Relaxed crystal structures

ScTiC2 (R-3m), relaxed in r2SCAN:
{"group": "R-3m", "cell": {"a": 3.163, "c": 15.7}, "sites": [["Sc", "3a", 0, 0, 0], ["Ti", "3b", 0, 0, 0.5], ["C", "6c", 0, 0, 0.2431]]}

TiCrC2 (P63/mmc), relaxed in r2SCAN:
{"group": "P6_3/mmc", "cell": {"a": 2.912, "c": 10.31}, "sites": [["Ti", "2a", 0, 0, 0], ["Cr", "2b", 0, 0, 0.25], ["C", "4f", "1/3", "2/3", 0.1329]]}

LiBC2 (Cmmm), relaxed in r2SCAN:
{"group": "Cmmm", "cell": {"a": 2.654, "b": 13.642, "c": 3.698}, "sites": [["Li", "4j", 0, 0.1499, 0.5], ["B", "4i", 0, 0.3922, 0], ["C", "4i", 0, 0.0527, 0], ["C", "4i", 0, 0.2776, 0]]}

LiBC2 (C2/m), relaxed in r2SCAN:
{"group": "C2/m", "cell": {"a": 13.774, "b": 2.626, "c": 5.601, "beta": 138.9}, "sites": [["Li", "4i", 0.3583, 0, 0.5205], ["B", "4i", 0.3867, 0, -0.0076], ["C", "4i", 0.0554, 0, 0.0059], ["C", "4i", 0.2747, 0, -0.0058]]}

LiBC2 (C2), relaxed in r2SCAN:
{"group": "C2", "cell": {"a": 7.921, "b": 4.564, "c": 4.534, "beta": 126.44}, "sites": [["Li", "4c", 0.3333, 0.1667, 0.5039], ["B", "4c", 0.3328, -0.0026, -0.0002], ["C", "2a", 0, -0.0019, 0], ["C", "2a", 0, 0.3201, 0], ["C", "4c", 0.1591, 0.8375, -0.0012]]}

NaBC2 (C2), relaxed in r2SCAN:
{"group": "C2", "cell": {"a": 7.997, "b": 4.615, "c": 5.087, "beta": 122.19}, "sites": [["Na", "4c", 0.3321, 0.1667, 0.4998], ["B", "4c", 0.3328, -0.0026, 0], ["C", "2a", 0, -0.0018, 0], ["C", "2a", 0, 0.3187, 0], ["C", "4c", 0.1592, 0.838, -0.0014]]}
